Relaxed structures: Pm-3m Ni3Ge(100) on P-3m1 PtS2(0001)

5 cells of Ni3Ge(100) on 6 of PtS2(0001), with [010] along [11-20]; the film is strained by +4.9% and +0.9% in the plane and −2.8% along its normal. The learned potential PET-MAD placed the film on the substrate, for up to three pairs of terminations. DFT then relaxed up to 6 Å on each side of the interface, with the rest of the substrate held and the rest of the film rigid, and the same atoms of each slab alone.

The interface (20 Ge, 60 Ni, 30 Pt and 60 S atoms), relaxed in r2SCAN+rVV10:
170
Lattice="3.5561 0 0 0 18.4782 0 0 0 50.4" pbc="T T F"
S 1.774 1.02 6.92
S 3.552 4.1 6.92
S 1.774 7.179 6.92
S 3.552 10.259 6.92
S 1.774 13.339 6.92
S 3.552 16.419 6.92
Pt 1.774 3.072 8.156
Pt 3.552 6.152 8.156
Pt 1.774 9.232 8.156
Pt 3.552 12.311 8.156
Pt 1.774 15.391 8.156
Pt 3.552 18.471 8.156
S 3.552 2.048 9.369
S 1.774 5.128 9.369
S 3.552 8.208 9.369
S 1.774 11.287 9.369
S 3.552 14.367 9.369
S 1.774 17.447 9.369
S 1.778 1.027 12.003
S 0 4.106 12.003
S 1.778 7.186 12.003
S 0 10.266 12.003
S 1.778 13.345 12.003
S 0 16.425 12.003
Pt 0 0 13.228
Pt 1.778 3.08 13.228
Pt 0 6.159 13.228
Pt 1.778 9.239 13.228
Pt 0 12.319 13.228
Pt 1.778 15.399 13.228
S 0 2.053 14.453
S 1.778 5.133 14.453
S 0 8.213 14.453
S 1.778 11.292 14.453
S 0 14.372 14.453
S 1.778 17.452 14.453
S 1.778 1.027 17.096
S 0 4.106 17.096
S 1.778 7.186 17.096
S 0 10.266 17.096
S 1.778 13.345 17.096
S 0 16.425 17.096
Pt 0 0 18.321
Pt 1.778 3.08 18.321
Pt 0 6.159 18.321
Pt 1.778 9.239 18.321
Pt 0 12.319 18.321
Pt 1.778 15.399 18.321
S 0 2.053 19.546
S 1.778 5.133 19.546
S 0 8.213 19.546
S 1.778 11.292 19.546
S 0 14.372 19.546
S 1.778 17.452 19.546
S 1.778 1.027 22.19
S 0 4.106 22.19
S 1.778 7.186 22.19
S 0 10.266 22.19
S 1.778 13.345 22.19
S 0 16.425 22.19
Pt 0 0 23.415
Pt 1.778 3.08 23.415
Pt 0 6.159 23.415
Pt 1.778 9.239 23.415
Pt 0 12.319 23.415
Pt 1.778 15.399 23.415
S 0 2.053 24.64
S 1.778 5.133 24.64
S 0 8.213 24.64
S 1.778 11.292 24.64
S 0 14.372 24.64
S 1.778 17.452 24.64
S 3.545 4.102 27.184
S 1.779 7.221 27.23
S 1.776 13.328 27.247
S 1.821 0.999 27.323
S 0.005 10.252 27.301
S 0.091 16.481 27.314
Pt 1.757 3.106 28.439
Pt 3.546 6.164 28.42
Pt 1.798 9.216 28.525
Pt 0 12.303 28.489
Pt 1.841 15.4 28.474
Pt 0.081 0.025 28.584
S 1.798 5.148 29.665
S 0.076 14.361 29.702
S 3.45 2.139 29.806
S 0.045 8.152 29.794
S 1.71 11.292 29.823
S 1.973 17.399 29.894
Ni 0.698 17.95 31.514
Ni 0.708 3.167 31.567
Ni 0.736 6.971 31.572
Ni 2.58 8.799 31.604
Ni 2.45 12.469 31.574
Ni 2.479 16.077 31.569
Ni 2.542 1.343 31.653
Ni 2.427 5.072 31.662
Ni 0.741 10.648 31.651
Ni 0.688 14.284 31.682
Ge 0.738 1.351 33.263
Ni 2.461 3.225 33.306
Ge 0.667 5.061 33.259
Ni 2.481 6.923 33.297
Ge 0.755 8.754 33.274
Ni 2.545 10.604 33.308
Ge 0.697 12.455 33.286
Ni 2.435 14.294 33.325
Ge 0.701 16.163 33.256
Ni 2.506 17.976 33.27
Ni 2.497 1.355 34.975
Ni 0.701 3.21 34.989
Ni 2.479 5.069 34.987
Ni 0.712 6.913 34.988
Ni 2.504 8.766 34.993
Ni 0.732 10.608 34.993
Ni 2.486 12.453 34.995
Ni 0.688 14.304 35.002
Ni 2.477 16.145 34.986
Ni 0.714 17.989 34.977
Ge 0.71 1.367 36.696
Ni 2.488 3.214 36.696
Ge 0.71 5.062 36.696
Ni 2.488 6.91 36.696
Ge 0.71 8.758 36.696
Ni 2.488 10.606 36.696
Ge 0.71 12.454 36.696
Ni 2.488 14.301 36.696
Ge 0.71 16.149 36.696
Ni 2.488 17.997 36.696
Ni 2.488 1.367 38.409
Ni 0.71 3.214 38.409
Ni 2.488 5.062 38.409
Ni 0.71 6.91 38.409
Ni 2.488 8.758 38.409
Ni 0.71 10.606 38.409
Ni 2.488 12.454 38.409
Ni 0.71 14.301 38.409
Ni 2.488 16.149 38.409
Ni 0.71 17.997 38.409
Ge 0.71 1.366 40.091
Ni 2.486 3.214 40.115
Ge 0.71 5.062 40.091
Ni 2.486 6.91 40.115
Ge 0.71 8.757 40.091
Ni 2.486 10.606 40.115
Ge 0.71 12.453 40.091
Ni 2.486 14.301 40.115
Ge 0.71 16.148 40.091
Ni 2.486 17.997 40.115
Ni 2.486 1.367 41.818
Ni 0.709 3.215 41.828
Ni 2.486 5.063 41.818
Ni 0.709 6.911 41.828
Ni 2.486 8.758 41.818
Ni 0.709 10.607 41.828
Ni 2.486 12.454 41.818
Ni 0.709 14.302 41.828
Ni 2.486 16.149 41.818
Ni 0.709 17.998 41.828
Ge 0.709 1.367 43.475
Ni 2.488 3.213 43.479
Ge 0.709 5.062 43.475
Ni 2.488 6.908 43.479
Ge 0.709 8.758 43.475
Ni 2.488 10.604 43.479
Ge 0.709 12.454 43.475
Ni 2.488 14.3 43.479
Ge 0.709 16.149 43.475
Ni 2.488 17.995 43.479

The strained slab of Pm-3m Ni3Ge(100) alone (20 Ge and 60 Ni atoms), relaxed in r2SCAN+rVV10:
80
Lattice="3.5561 0 0 0 18.4782 0 0 0 25.6" pbc="T T F"
Ni 2.505 1.369 6.929
Ni 0.726 3.216 6.912
Ni 2.505 5.064 6.929
Ni 0.726 6.912 6.912
Ni 2.505 8.76 6.929
Ni 0.726 10.607 6.912
Ni 2.505 12.455 6.929
Ni 0.726 14.303 6.912
Ni 2.505 16.151 6.929
Ni 0.726 17.999 6.912
Ge 0.726 1.369 8.48
Ni 2.504 3.216 8.538
Ge 0.726 5.064 8.48
Ni 2.504 6.912 8.538
Ge 0.726 8.76 8.48
Ni 2.504 10.608 8.538
Ge 0.726 12.455 8.48
Ni 2.504 14.303 8.538
Ge 0.726 16.151 8.48
Ni 2.504 17.999 8.538
Ni 2.504 1.369 10.215
Ni 0.726 3.217 10.208
Ni 2.504 5.064 10.215
Ni 0.726 6.912 10.208
Ni 2.504 8.76 10.215
Ni 0.726 10.608 10.208
Ni 2.504 12.456 10.215
Ni 0.726 14.303 10.208
Ni 2.504 16.151 10.215
Ni 0.726 17.999 10.208
Ge 0.727 1.369 11.912
Ni 2.505 3.217 11.912
Ge 0.727 5.065 11.912
Ni 2.505 6.912 11.912
Ge 0.727 8.76 11.912
Ni 2.505 10.608 11.912
Ge 0.727 12.456 11.912
Ni 2.505 14.304 11.912
Ge 0.727 16.151 11.912
Ni 2.505 17.999 11.912
Ni 2.505 1.369 13.625
Ni 0.727 3.217 13.625
Ni 2.505 5.065 13.625
Ni 0.727 6.912 13.625
Ni 2.505 8.76 13.625
Ni 0.727 10.608 13.625
Ni 2.505 12.456 13.625
Ni 0.727 14.304 13.625
Ni 2.505 16.151 13.625
Ni 0.727 17.999 13.625
Ge 0.727 1.368 15.307
Ni 2.503 3.217 15.331
Ge 0.727 5.064 15.307
Ni 2.503 6.912 15.331
Ge 0.727 8.759 15.307
Ni 2.503 10.608 15.331
Ge 0.727 12.455 15.307
Ni 2.503 14.303 15.331
Ge 0.727 16.151 15.307
Ni 2.503 17.999 15.331
Ni 2.503 1.369 17.034
Ni 0.725 3.218 17.044
Ni 2.503 5.065 17.034
Ni 0.725 6.913 17.044
Ni 2.503 8.761 17.034
Ni 0.725 10.609 17.044
Ni 2.503 12.456 17.034
Ni 0.725 14.305 17.044
Ni 2.503 16.152 17.034
Ni 0.725 18 17.044
Ge 0.726 1.369 18.69
Ni 2.505 3.215 18.695
Ge 0.726 5.065 18.69
Ni 2.505 6.911 18.695
Ge 0.726 8.761 18.69
Ni 2.505 10.606 18.695
Ge 0.726 12.456 18.69
Ni 2.505 14.302 18.695
Ge 0.726 16.152 18.69
Ni 2.505 17.998 18.695

The interface (20 Ge, 60 Ni, 30 Pt and 60 S atoms), relaxed in r2SCAN+rVV10:
170
Lattice="3.5561 0 0 0 18.4782 0 0 0 50.4" pbc="T T F"
S 1.774 1.02 6.696
S 3.552 4.1 6.696
S 1.774 7.179 6.696
S 3.552 10.259 6.696
S 1.774 13.339 6.696
S 3.552 16.419 6.696
Pt 1.774 3.072 7.932
Pt 3.552 6.152 7.932
Pt 1.774 9.232 7.932
Pt 3.552 12.311 7.932
Pt 1.774 15.391 7.932
Pt 3.552 18.471 7.932
S 3.552 2.048 9.145
S 1.774 5.128 9.145
S 3.552 8.208 9.145
S 1.774 11.287 9.145
S 3.552 14.367 9.145
S 1.774 17.447 9.145
S 1.778 1.027 11.778
S 0 4.106 11.778
S 1.778 7.186 11.778
S 0 10.266 11.778
S 1.778 13.345 11.778
S 0 16.425 11.778
Pt 0 0 13.004
Pt 1.778 3.08 13.004
Pt 0 6.159 13.004
Pt 1.778 9.239 13.004
Pt 0 12.319 13.004
Pt 1.778 15.399 13.004
S 0 2.053 14.229
S 1.778 5.133 14.229
S 0 8.213 14.229
S 1.778 11.292 14.229
S 0 14.372 14.229
S 1.778 17.452 14.229
S 1.778 1.027 16.872
S 0 4.106 16.872
S 1.778 7.186 16.872
S 0 10.266 16.872
S 1.778 13.345 16.872
S 0 16.425 16.872
Pt 0 0 18.097
Pt 1.778 3.08 18.097
Pt 0 6.159 18.097
Pt 1.778 9.239 18.097
Pt 0 12.319 18.097
Pt 1.778 15.399 18.097
S 0 2.053 19.322
S 1.778 5.133 19.322
S 0 8.213 19.322
S 1.778 11.292 19.322
S 0 14.372 19.322
S 1.778 17.452 19.322
S 1.778 1.027 21.966
S 0 4.106 21.966
S 1.778 7.186 21.966
S 0 10.266 21.966
S 1.778 13.345 21.966
S 0 16.425 21.966
Pt 0 0 23.191
Pt 1.778 3.08 23.191
Pt 0 6.159 23.191
Pt 1.778 9.239 23.191
Pt 0 12.319 23.191
Pt 1.778 15.399 23.191
S 0 2.053 24.416
S 1.778 5.133 24.416
S 0 8.213 24.416
S 1.778 11.292 24.416
S 0 14.372 24.416
S 1.778 17.452 24.416
S 1.727 1.005 26.844
S 3.523 4.161 26.92
S 0.058 16.412 27.086
S 1.824 7.202 27.167
S 0.056 10.287 27.24
S 1.843 13.38 27.241
Pt 3.513 0.05 28.137
Pt 1.739 3.074 28.071
Pt 0.023 6.105 28.335
Pt 1.856 9.221 28.448
Pt 1.847 15.478 28.387
Pt 0.06 12.357 28.473
S 3.504 2.081 29.308
S 1.693 4.928 29.537
S 1.701 17.706 29.523
S 0.238 8.058 29.709
S 1.747 11.277 29.697
S 0.175 14.494 29.687
Ni 1.279 4.228 31.616
Ni 1.367 18.428 31.61
Ge 2.92 2.016 31.81
Ni 1.043 7.671 31.776
Ni 1.213 11.25 31.801
Ni 0.967 14.811 31.753
Ge 2.995 5.83 32.017
Ge 2.911 9.471 32.048
Ge 3.04 16.754 31.988
Ge 2.856 13.08 32.054
Ni 1.164 2.043 33.355
Ni 2.985 3.868 33.427
Ni 3.007 0.194 33.455
Ni 1.189 5.777 33.612
Ni 2.897 7.615 33.589
Ni 1.139 9.445 33.618
Ni 2.942 11.278 33.612
Ni 1.11 13.1 33.622
Ni 2.879 14.952 33.575
Ni 1.209 16.78 33.562
Ni 1.188 0.237 35.187
Ge 2.95 2.045 35.225
Ni 1.183 3.834 35.189
Ge 2.952 5.7 35.29
Ni 1.144 7.587 35.276
Ge 2.93 9.425 35.324
Ni 1.161 11.277 35.282
Ge 2.919 13.138 35.324
Ni 1.139 14.983 35.265
Ge 2.959 16.852 35.285
Ni 2.939 0.192 36.963
Ni 1.161 2.04 36.963
Ni 2.939 3.888 36.963
Ni 1.161 5.735 36.963
Ni 2.939 7.583 36.963
Ni 1.161 9.431 36.963
Ni 2.939 11.279 36.963
Ni 1.161 13.127 36.963
Ni 2.939 14.974 36.963
Ni 1.161 16.822 36.963
Ni 1.161 0.192 38.676
Ge 2.939 2.04 38.676
Ni 1.161 3.888 38.676
Ge 2.939 5.735 38.676
Ni 1.161 7.583 38.676
Ge 2.939 9.431 38.676
Ni 1.161 11.279 38.676
Ge 2.939 13.127 38.676
Ni 1.161 14.974 38.676
Ge 2.939 16.822 38.676
Ni 2.939 0.191 40.377
Ni 1.159 2.039 40.371
Ni 2.939 3.887 40.377
Ni 1.159 5.735 40.371
Ni 2.939 7.582 40.377
Ni 1.159 9.43 40.371
Ni 2.939 11.278 40.377
Ni 1.159 13.126 40.371
Ni 2.939 14.973 40.377
Ni 1.159 16.822 40.371
Ni 1.161 0.192 42.069
Ge 2.938 2.038 42.093
Ni 1.161 3.887 42.069
Ge 2.938 5.734 42.093
Ni 1.161 7.583 42.069
Ge 2.938 9.429 42.093
Ni 1.161 11.279 42.069
Ge 2.938 13.125 42.093
Ni 1.161 14.974 42.069
Ge 2.938 16.82 42.093
Ni 2.939 0.19 43.682
Ni 1.16 2.039 43.659
Ni 2.939 3.885 43.682
Ni 1.16 5.734 43.659
Ni 2.939 7.581 43.682
Ni 1.16 9.43 43.659
Ni 2.939 11.277 43.682
Ni 1.16 13.126 43.659
Ni 2.939 14.972 43.682
Ni 1.16 16.821 43.659

The strained slab of Pm-3m Ni3Ge(100) alone (20 Ge and 60 Ni atoms), relaxed in r2SCAN+rVV10:
80
Lattice="3.5561 0 0 0 18.4782 0 0 0 25.6" pbc="T T F"
Ni 1.169 0.206 6.897
Ge 2.947 2.054 6.908
Ni 1.169 3.901 6.897
Ge 2.947 5.749 6.908
Ni 1.169 7.597 6.897
Ge 2.947 9.445 6.908
Ni 1.169 11.293 6.897
Ge 2.947 13.141 6.908
Ni 1.169 14.988 6.897
Ge 2.947 16.836 6.908
Ni 2.947 0.206 8.559
Ni 1.169 2.054 8.567
Ni 2.947 3.902 8.559
Ni 1.169 5.749 8.567
Ni 2.947 7.597 8.559
Ni 1.169 9.445 8.567
Ni 2.947 11.293 8.559
Ni 1.169 13.141 8.567
Ni 2.947 14.989 8.559
Ni 1.169 16.836 8.567
Ni 1.169 0.206 10.254
Ge 2.947 2.054 10.3
Ni 1.169 3.902 10.254
Ge 2.947 5.75 10.3
Ni 1.169 7.598 10.254
Ge 2.947 9.445 10.3
Ni 1.169 11.293 10.254
Ge 2.947 13.141 10.3
Ni 1.169 14.989 10.254
Ge 2.947 16.837 10.3
Ni 2.947 0.206 11.975
Ni 1.169 2.054 11.975
Ni 2.947 3.902 11.975
Ni 1.169 5.75 11.975
Ni 2.947 7.598 11.975
Ni 1.169 9.445 11.975
Ni 2.947 11.293 11.975
Ni 1.169 13.141 11.975
Ni 2.947 14.989 11.975
Ni 1.169 16.837 11.975
Ni 1.169 0.206 13.688
Ge 2.947 2.054 13.688
Ni 1.169 3.902 13.688
Ge 2.947 5.75 13.688
Ni 1.169 7.598 13.688
Ge 2.947 9.445 13.688
Ni 1.169 11.293 13.688
Ge 2.947 13.141 13.688
Ni 1.169 14.989 13.688
Ge 2.947 16.837 13.688
Ni 2.947 0.205 15.39
Ni 1.167 2.054 15.383
Ni 2.947 3.901 15.39
Ni 1.167 5.749 15.383
Ni 2.947 7.597 15.39
Ni 1.167 9.445 15.383
Ni 2.947 11.292 15.39
Ni 1.167 13.14 15.383
Ni 2.947 14.988 15.39
Ni 1.167 16.836 15.383
Ni 1.169 0.206 17.081
Ge 2.945 2.052 17.105
Ni 1.169 3.902 17.081
Ge 2.945 5.748 17.105
Ni 1.169 7.598 17.081
Ge 2.945 9.444 17.105
Ni 1.169 11.293 17.081
Ge 2.945 13.139 17.105
Ni 1.169 14.989 17.081
Ge 2.945 16.835 17.105
Ni 2.947 0.204 18.695
Ni 1.167 2.053 18.671
Ni 2.947 3.9 18.695
Ni 1.167 5.749 18.671
Ni 2.947 7.595 18.695
Ni 1.167 9.444 18.671
Ni 2.947 11.291 18.695
Ni 1.167 13.14 18.671
Ni 2.947 14.987 18.695
Ni 1.167 16.836 18.671
